Relaxed surfaces of HgNi2Se3 (P-3m1)

Miller indices refer to the conventional cell with roughly a = 7.0 Å, c = 5.2 Å. A slab's termination, or an adsorbate's site, needn't be the most stable one. Unless it was free, the lattice is the bulk crystal's, which may come from another functional.

A (0001) slab (4 Hg, 8 Ni and 12 Se atoms), relaxed in r2SCAN+rVV10:
24
Lattice="6.9911 0 0 -3.4956 6.0545 0 0 0 23.0286" pbc="T T F"
Hg 0 4.036 7.041
Se 1.773 1.023 7.709
Se 5.219 1.023 7.709
Se 3.496 4.008 7.709
Ni 0 0 8.941
Ni 3.496 0.005 8.89
Ni 1.753 3.025 8.89
Ni 5.239 3.025 8.89
Se 0 2.092 10.096
Se -1.684 5.009 10.096
Se 1.684 5.009 10.096
Hg 3.496 2.018 10.658
Hg 0 4.036 12.37
Se 1.811 1.046 12.933
Se 5.18 1.046 12.933
Se 3.496 3.963 12.933
Ni 0 0 14.087
Ni -1.743 3.03 14.138
Ni 1.743 3.03 14.138
Ni 0 6.049 14.138
Se 0 2.047 15.32
Se -1.723 5.031 15.32
Se 1.723 5.031 15.32
Hg 3.496 2.018 15.988

A (01-11) slab (6 Hg, 12 Ni and 18 Se atoms), relaxed in r2SCAN+rVV10:
36
Lattice="6.9911 0 0 3.4956 8.0378 0 0 0 26.0866" pbc="T T F"
Se 5.277 7.971 7.645
Se 5.24 0.487 7.692
Se 7.158 3.146 8.202
Hg 2.878 2.692 8.872
Hg 6.981 5.602 8.88
Ni 3.512 0.083 9.172
Ni 3.515 8.033 9.175
Ni 5.429 2.061 9.376
Se 3.513 5.649 9.465
Se 5.277 8.02 10.731
Se 5.239 0.066 10.771
Ni 5.239 5.721 11.021
Ni 8.784 5.755 11.028
Se 5.275 3.427 11.374
Se 1.841 3.486 11.513
Se 7.008 5.821 12.518
Ni 3.559 3.477 13.043
Ni 7.034 3.477 13.043
Hg 3.51 6.178 13.033
Hg 3.51 0.777 13.054
Se 7.008 1.133 13.568
Se 1.841 3.468 14.574
Se 5.275 3.527 14.713
Ni 1.793 1.199 15.059
Ni 5.239 1.233 15.065
Se 5.239 6.888 15.316
Se 8.773 6.972 15.356
Se 3.513 1.306 16.622
Ni 5.429 4.893 16.71
Ni 3.512 6.872 16.914
Ni 7.01 6.959 16.911
Hg 6.981 1.352 17.207
Hg 2.878 4.262 17.214
Se 7.158 3.809 17.885
Se 5.24 6.468 18.394
Se 8.773 7.021 18.441

A (30-31) slab (12 Hg, 24 Ni and 36 Se atoms), relaxed in r2SCAN+rVV10 with the first 26 atoms held:
72
Lattice="6.9911 0 0 -3.4956 16.9763 0 0 0 25.4527" pbc="T T F"
Ni -1.748 8.798 10.841
Ni 1.748 8.798 10.841
Hg 0 6.756 11.141
Se 1.696 4.27 11.241
Se 5.295 4.27 11.241
Se 3.496 7.34 11.301
Ni 0 2.78 11.784
Ni 3.496 2.78 11.784
Se 1.696 1.29 12.327
Se 5.295 1.29 12.327
Se 0 15.196 12.266
Hg 3.496 15.78 12.426
Ni -1.748 13.737 12.726
Ni 1.748 13.737 12.726
Hg 0 11.695 13.027
Se -1.696 9.209 13.126
Se 1.696 9.209 13.126
Se 3.496 12.279 13.186
Ni 0 7.719 13.669
Ni 3.496 7.719 13.669
Se 3.496 3.158 14.152
Se 1.696 6.229 14.212
Se 5.295 6.229 14.212
Hg 0 3.742 14.311
Ni 1.748 1.7 14.612
Ni 5.243 1.7 14.612
Se -1.883 10.991 6.909
Se 1.638 11.509 7.345
Hg 4.09 13.346 7.542
Se -0.419 14.657 7.509
Ni 3.376 9.992 8.014
Ni -0.099 10.057 8.08
Ni 1.659 13.788 8.172
Se -0.035 5.218 8.526
Se 1.682 8.521 8.528
Se 5.111 8.502 8.503
Hg 3.444 5.831 8.595
Ni 1.695 3.828 9.03
Ni 5.221 3.844 9.03
Hg -0.052 1.754 9.131
Se 1.967 16.028 9.087
Se -1.701 16.119 9.133
Se 3.467 2.387 9.34
Ni 0.07 14.742 9.92
Ni 3.616 14.681 9.874
Se 0.005 10.26 10.433
Hg 3.513 10.824 10.522
Se -1.7 13.208 10.496
Se 1.846 13.215 10.473
Hg 0.017 16.65 14.931
Se 0.005 0.239 15.02
Se -1.649 14.26 14.98
Se 1.796 14.267 14.957
Ni 3.566 12.733 15.532
Ni 0.12 12.794 15.579
Se 3.467 8.112 16.113
Hg -0.052 8.744 16.322
Se 1.794 11.356 16.32
Ni 1.695 6.67 16.423
Ni 5.221 6.654 16.422
Se -1.529 11.446 16.366
Se 1.682 1.978 16.925
Se 5.111 1.996 16.95
Hg 3.444 4.667 16.858
Se -0.035 5.281 16.927
Ni -1.836 13.687 17.281
Ni 6.892 0.441 17.372
Ni 3.376 0.507 17.439
Se 3.077 12.817 17.944
Hg 0.595 14.128 17.911
Se -1.858 15.966 18.108
Se 1.612 16.484 18.543

A (11-21) slab (8 Hg, 16 Ni and 24 Se atoms), relaxed in r2SCAN+rVV10 with the first 21 atoms held:
48
Lattice="8.765 0 0 0.4005 8.7558 0 0 0 26.4643" pbc="T T F"
Se 3.901 2.29 10.74
Se 8.443 6.629 10.825
Hg 7.063 3.956 10.979
Ni 5.977 1.523 11.444
Ni 1.795 5.901 11.444
Hg 5.291 7.846 11.908
Se 8.053 0.756 12.148
Se 3.912 5.173 12.062
Se 1.031 3.858 12.241
Ni 3.189 3.046 12.902
Ni 7.771 7.424 12.902
Se 5.347 2.235 13.563
Se 2.466 0.919 13.741
Se 7.089 5.336 13.656
Hg 1.487 7.002 13.895
Ni 4.583 0.191 14.36
Ni 0.401 4.569 14.36
Hg 8.079 2.136 14.824
Se 7.1 8.219 14.978
Se 2.477 3.802 15.063
Se 4.219 6.904 15.156
Hg 4.296 0.863 7.927
Se 5.389 3.544 7.918
Se 1.429 8.334 7.956
Se 0.934 2.884 8.464
Ni 7.416 2.945 8.632
Hg 2.177 5.143 8.832
Ni 3.324 7.415 8.784
Se 6.843 0.892 9.336
Ni 2.154 1.122 9.331
Se 5.305 6.491 9.308
Ni 4.613 4.383 9.973
Ni 0.492 8.748 10.09
Se 2.589 8.057 10.89
Ni 6.373 6.115 15.795
Ni 1.838 1.723 15.858
Se 8.523 5.337 16.459
Se 1.549 8.356 16.49
Hg 4.429 1.099 16.939
Se 5.62 4.215 17.01
Ni 7.745 3.352 17.285
Ni 3.544 7.458 17.274
Se 1.099 2.582 17.933
Hg 2.305 5.222 17.901
Se 5.562 6.487 18.019
Se 6.966 1.424 18.257
Ni 0.263 0.399 18.422
Se 2.441 7.989 19.247

A (10-11) slab (6 Hg, 12 Ni and 18 Se atoms), relaxed in r2SCAN+rVV10 with the first 12 atoms held:
36
Lattice="6.9911 0 0 -3.4956 8.0378 0 0 0 25.008" pbc="T T F"
Hg 3.496 3.813 11.052
Se 0 4.254 11.467
Ni -1.748 5.757 11.745
Ni 1.748 5.757 11.745
Se 3.496 7.261 12.023
Hg 0 7.702 12.438
Se 1.799 1.906 13.517
Se 5.192 1.906 13.517
Ni 0 3.477 13.736
Ni 3.496 3.477 13.736
Se -1.799 5.048 13.956
Se 1.799 5.048 13.956
Hg 3.496 0.495 6.971
Se 0 0.865 7.474
Ni 1.737 2.281 7.934
Ni 5.254 2.281 7.934
Se 3.496 3.722 8.178
Hg 0 4.213 8.39
Se -1.687 6.459 9.493
Se 1.687 6.459 9.493
Ni 0 0.008 9.749
Ni 0 8.004 9.815
Se 1.803 1.516 10.071
Se 5.188 1.516 10.071
Hg 3.496 7.259 15.027
Se 0 7.729 15.344
Ni 1.775 1.18 15.713
Ni 5.216 1.18 15.713
Se 0 2.669 15.995
Hg 3.496 3.245 16.477
Ni 0 6.782 17.48
Se -1.838 5.34 17.637
Se 1.838 5.34 17.637
Ni 3.496 6.902 17.596
Se 1.775 0.326 17.888
Se 5.216 0.326 17.888

A (20-21) slab (8 Hg, 16 Ni and 24 Se atoms), relaxed in r2SCAN+rVV10 with the first 24 atoms held:
48
Lattice="6.9911 0 0 -3.4956 12.184 0 0 0 22.6327" pbc="T T F"
Se 1.799 1.556 9.697
Se 5.192 1.556 9.697
Se 3.496 7.604 9.774
Ni 0 0 10.003
Ni 3.496 0 10.003
Hg 3.496 4.028 9.984
Ni -1.748 6.092 10.003
Ni 1.748 6.092 10.003
Hg 0 8.156 10.022
Se 0 4.58 10.232
Se -1.696 10.628 10.309
Se 1.696 10.628 10.309
Se 1.799 6.144 12.324
Se 5.192 6.144 12.324
Se 0 0.008 12.401
Hg 3.496 0.56 12.649
Ni 0 4.588 12.63
Ni 3.496 4.588 12.63
Hg 3.496 8.615 12.611
Ni -1.748 10.68 12.63
Ni 1.748 10.68 12.63
Se 1.799 3.032 12.936
Se 5.192 3.032 12.936
Se 0 9.168 12.859
Se -1.655 9.061 6.879
Se 1.655 9.061 6.879
Se 3.496 2.791 7.1
Hg 0 3.426 7.33
Hg 0 11.41 7.324
Ni 0 7.604 7.44
Ni 1.778 1.372 7.453
Ni 5.213 1.372 7.453
Ni 3.496 7.711 7.457
Se 3.496 12.102 7.552
Se -1.726 6.088 7.651
Se 1.726 6.088 7.651
Se -1.77 10.684 14.981
Se 1.77 10.684 14.981
Se 0 4.67 15.081
Ni 1.778 3.215 15.18
Ni 5.213 3.215 15.18
Ni 0 9.061 15.176
Ni 3.496 9.168 15.193
Hg 0 1.162 15.303
Hg 3.496 5.362 15.309
Se 3.496 1.797 15.532
Se -1.84 7.711 15.754
Se 1.84 7.711 15.754

A (11-22) slab (10 Hg, 20 Ni and 30 Se atoms), relaxed in r2SCAN+rVV10 with the first 22 atoms held:
60
Lattice="8.765 0 0 0 12.109 0 0 0 24.6819" pbc="T T F"
Se 2.466 2.077 10.331
Hg 7.063 10.091 10.615
Se 5.347 1.039 11.158
Se 5.265 7.093 11.219
Ni 3.189 0 11.287
Ni 3.189 6.054 11.287
Se 1.113 5.016 11.354
Se 1.031 11.07 11.416
Hg 8.079 2.018 11.959
Se 3.912 10.032 12.243
Ni 1.795 3.027 12.341
Ni 1.795 9.082 12.341
Se 8.443 8.132 12.439
Hg 4.275 4.036 12.723
Se 2.477 1.039 13.328
Se 2.558 7.093 13.266
Ni 0.401 0 13.395
Ni 0.401 6.054 13.395
Se 7.008 5.016 13.524
Se 7.089 11.07 13.462
Hg 5.291 8.073 14.067
Se 1.123 3.977 14.351
Se 6.942 5.174 7.227
Se 7.206 11.074 7.462
Hg 5.131 2.128 7.616
Ni 7.516 8.871 8.136
Se 0.991 9.471 8.055
Hg 1.21 3.872 8.241
Se 5.314 8.155 8.23
Ni 7.445 3.242 8.289
Se 8.165 6.756 8.647
Ni 0.049 11.236 9.12
Ni 6.09 0.054 9.226
Ni 5.952 6.06 9.207
Se 3.795 5.031 9.266
Se 4.008 11.118 9.256
Se 8.097 1.285 9.36
Hg 2.173 8.004 9.877
Ni 4.638 9.105 10.248
Ni 4.535 3.07 10.312
Se 6.613 4.061 10.281
Se 5.663 1.992 14.273
Ni 7.799 2.99 14.385
Ni 7.741 9.078 14.453
Hg 1.366 9.97 14.857
Se 4.267 4.962 15.332
Ni 6.38 0.068 15.384
Ni 3.945 0.692 15.372
Se 8.567 1.022 15.397
Ni 6.334 6.029 15.489
Se 8.441 7.07 15.456
Ni 4.866 2.954 16.217
Se 3.337 10.78 16.277
Se 6.917 10.128 16.397
Ni 4.884 9.079 16.49
Hg 2.272 2.391 16.558
Hg 7.221 3.851 16.946
Se 3.393 7.475 17.203
Se 5.282 0.971 17.255
Se 5.689 7.14 17.441

A (10-12) slab (10 Hg, 20 Ni and 30 Se atoms), relaxed in r2SCAN+rVV10 with the first 24 atoms held:
60
Lattice="6.9911 0 0 0 13.2127 0 0 0 26.9708" pbc="T T F"
Se 1.696 6.233 11.268
Se 5.295 6.233 11.268
Se 0 11.788 11.458
Hg 3.496 3.244 11.915
Ni 0 7.664 11.951
Ni 3.496 7.664 11.951
Hg 3.496 12.084 11.986
Se 0 3.54 12.443
Se 1.696 9.095 12.633
Se 5.295 9.095 12.633
Ni 1.748 4.89 13.162
Ni 5.243 4.89 13.162
Se 1.799 0.684 13.69
Se 5.192 0.684 13.69
Se 3.496 6.24 13.88
Hg 0 10.908 14.338
Ni 0 2.115 14.373
Ni 3.496 2.115 14.373
Hg 0 6.535 14.409
Se 3.496 11.204 14.866
Se 1.799 3.547 15.056
Se 5.192 3.547 15.056
Ni 1.748 12.554 15.584
Ni 5.243 12.554 15.584
Hg 3.496 1.354 7.038
Se 0 1.53 7.607
Ni 1.731 2.736 8.484
Ni 5.26 2.736 8.484
Se 1.778 11.788 8.816
Se 5.213 11.788 8.816
Se 3.496 4.03 9.168
Hg 0 8.741 9.409
Ni 0 0.005 9.54
Hg 0 4.419 9.554
Ni 3.496 13.156 9.562
Se 3.496 9.078 10.042
Se 1.802 1.346 10.279
Se 5.189 1.346 10.279
Ni 1.755 10.452 10.738
Ni 5.236 10.452 10.738
Se 1.694 8.353 16.111
Se 5.297 8.353 16.111
Se 0 0.702 16.285
Hg 3.496 5.279 16.73
Ni 0 9.808 16.795
Ni 3.496 9.756 16.784
Hg 3.496 1.064 16.897
Se 0 5.623 17.126
Se 1.732 11.212 17.49
Se 5.26 11.212 17.49
Ni 1.748 6.911 17.938
Ni 5.243 6.911 17.938
Se 1.828 2.61 18.655
Se 5.163 2.61 18.655
Se 3.496 8.265 18.674
Ni 0 4.054 18.875
Ni 3.496 4.106 19.071
Hg 0 8.567 19.204
Se 1.725 5.427 19.747
Se 5.266 5.427 19.747

A (11-20) slab (6 Hg, 12 Ni and 18 Se atoms), relaxed in r2SCAN+rVV10:
36
Lattice="5.2866 0 0 0 12.109 0 0 0 24.7293" pbc="T T F"
Se 1.089 0.681 7.035
Se 4.661 4.345 7.424
Hg 3.39 1.161 7.991
Ni 0.254 2.398 8.43
Se 4.106 8.326 8.697
Hg 1.813 9.956 8.845
Ni 5.115 6.137 8.95
Ni 0.187 12.014 8.974
Se 1.293 4.329 9.078
Se 1.15 1.345 10.562
Se 1.07 7.304 10.627
Ni 5.154 9.27 10.572
Se 4.017 11.254 10.56
Ni 5.278 3.352 10.777
Se 3.929 5.241 10.764
Ni 5.21 0.234 12.365
Se 4.002 2.275 12.365
Hg 1.757 4.391 12.365
Ni 5.137 6.347 12.365
Hg 3.36 8.363 12.365
Se 1.045 10.192 12.365
Ni 5.278 3.352 13.952
Se 3.929 5.241 13.965
Se 1.07 7.304 14.102
Se 1.15 1.345 14.167
Ni 5.154 9.27 14.158
Se 4.017 11.254 14.17
Se 1.293 4.329 15.651
Ni 5.115 6.137 15.78
Ni 0.187 12.014 15.755
Hg 1.813 9.956 15.884
Se 4.106 8.326 16.032
Ni 0.254 2.398 16.299
Hg 3.39 1.161 16.738
Se 4.661 4.345 17.305
Se 1.089 0.681 17.695

A (21-30) slab (10 Hg, 20 Ni and 30 Se atoms), relaxed in r2SCAN+rVV10 with the first 22 atoms held:
60
Lattice="5.2866 0 0 0 18.4968 0 0 0 25.5148" pbc="T T F"
Ni 0 3.303 10.828
Ni 0 12.551 10.828
Hg 1.801 10.57 11.209
Se 1.198 1.36 11.254
Se 4.088 8.646 11.58
Se 4.088 17.817 11.647
Ni 0 6.606 11.972
Ni 0 15.854 11.972
Se 1.198 13.892 12.298
Se 1.198 4.566 12.365
Hg 3.486 2.642 12.735
Se 4.088 11.852 12.69
Ni 0 0.661 13.116
Ni 0 9.909 13.116
Se 1.198 7.966 13.543
Hg 1.801 17.176 13.498
Se 4.088 5.926 13.935
Se 4.088 15.252 13.868
Ni 0 3.964 14.261
Ni 0 13.212 14.261
Se 1.198 2.001 14.586
Se 1.198 11.172 14.653
Se 3.953 4.527 7.141
Se 0.808 0.552 7.543
Ni 5.049 2.58 7.59
Se 1.227 9.389 7.578
Se 4.333 17.307 7.882
Hg 3.425 7.915 8.164
Ni 5.035 5.86 8.633
Hg 1.696 3.981 8.74
Ni 0.082 15.45 8.686
Ni 1.168 11.291 8.788
Se 1.282 13.536 8.9
Se 4.198 11.177 9.244
Se 3.932 1.997 9.43
Ni 0.004 9.11 9.605
Ni 5.252 0.034 9.724
Se 1.105 7.139 9.968
Se 1.301 16.606 10.171
Hg 3.524 14.519 10.353
Se 4.004 5.211 10.543
Se 4.096 0.003 15.001
Hg 3.414 9.222 15.197
Ni 5.273 7.302 15.415
Ni 5.171 16.483 15.535
Hg 1.875 5.407 15.902
Se 3.934 12.49 15.998
Se 4.104 3.233 16.129
Se 1.073 14.52 16.065
Ni 0.047 1.299 16.533
Ni 5.222 10.631 16.502
Se 1.182 8.712 16.863
Hg 3.039 16.399 16.973
Se 4.073 6.506 17.249
Ni 5.26 4.605 17.446
Se 0.68 17.674 17.361
Ni 0.218 12.989 17.575
Se 0.935 2.72 18.122
Hg 2.4 12.333 18.593
Se 4.793 11.134 18.753

A (11-21) slab (16 Hg, 32 Ni and 48 Se atoms), relaxed in r2SCAN+rVV10:
96
Lattice="12.109 0 0 0 12.6756 0 0 0 25.8032" pbc="T T F"
Se 3.522 9.488 7.546
Hg 10.624 8.608 7.601
Se 9.556 3.247 7.845
Se 11.051 6.042 7.77
Se 5.143 6.128 7.81
Se 5.007 12.23 7.93
Se 10.914 12.332 7.939
Hg 3.909 2.773 7.995
Ni 8.934 5.338 8.457
Se 6.805 4.507 8.645
Ni 2.899 11.504 8.557
Ni 3.214 5.256 8.715
Hg 7.95 1.517 8.893
Hg 2.086 7.686 8.913
Ni 5.093 10.18 9.036
Ni 8.989 11.866 8.976
Se 1.997 0.827 9.231
Se 1.197 4.409 9.227
Ni 11.009 10.435 9.198
Se 8.113 7.31 9.308
Se 7.265 10.547 9.446
Se 1.133 10.48 9.504
Ni 0.031 6.317 9.873
Ni 6.048 6.339 10.001
Ni 6.132 12.597 9.97
Ni 12.074 12.565 10.073
Se 5.054 1.872 10.729
Se 5.005 8.343 10.709
Se 11.056 8.282 10.68
Se 4.061 5.328 10.828
Se 11.099 1.978 10.853
Hg 10.075 4.782 10.851
Se 10.036 11.608 11.017
Hg 3.964 11.28 11.123
Ni 2.987 1.01 11.374
Ni 9.095 7.248 11.421
Ni 9.102 1.001 11.525
Ni 3.071 7.308 11.502
Hg 1.947 3.43 11.828
Hg 8.041 9.668 11.905
Se 1.03 6.303 11.99
Se 7.086 0.007 12.075
Se 7.098 6.302 12.12
Se 1.046 0.018 12.174
Se 8.139 2.985 12.234
Se 2.13 9.252 12.309
Ni 6.041 8.262 12.847
Ni 6.048 1.926 12.929
Ni 0.006 8.267 12.874
Ni 0.014 1.931 12.956
Se 3.925 0.941 13.494
Se 10.025 7.209 13.569
Se 5.009 10.175 13.629
Se 11.066 3.892 13.683
Se 11.077 10.186 13.728
Se 5.024 3.89 13.814
Hg 10.123 0.526 13.899
Hg 4.108 6.763 13.975
Ni 2.983 2.886 14.301
Ni 9.062 9.192 14.278
Ni 9.069 2.945 14.383
Ni 3.068 9.184 14.429
Hg 2.091 11.59 14.68
Se 8.127 11.261 14.786
Se 1.993 4.866 14.976
Hg 8.088 5.411 14.953
Se 7.064 8.216 14.95
Se 1.049 1.85 15.094
Se 7.107 1.911 15.123
Se 1 8.321 15.075
Ni 6.089 10.304 15.73
Ni 0.006 3.854 15.802
Ni 12.031 10.273 15.834
Ni 6.024 3.877 15.931
Se 4.922 12.389 16.299
Se 10.899 12.322 16.357
Se 10.05 2.884 16.495
Se 4.857 5.785 16.576
Se 4.058 9.367 16.572
Ni 7.155 12.434 16.605
Ni 0.962 0.013 16.767
Ni 9.174 11.003 16.827
Hg 3.968 2.508 16.89
Hg 10.213 8.676 16.91
Ni 2.84 4.938 17.089
Se 11.359 5.687 17.158
Ni 3.156 11.366 17.246
Ni 9.23 4.856 17.346
Hg 2.146 7.421 17.808
Se 7.249 10.537 17.865
Se 1.048 10.639 17.874
Se 0.911 4.066 17.993
Se 7.113 4.152 18.033
Se 8.607 6.946 17.958
Hg 7.539 1.586 18.202
Se 2.532 0.705 18.257
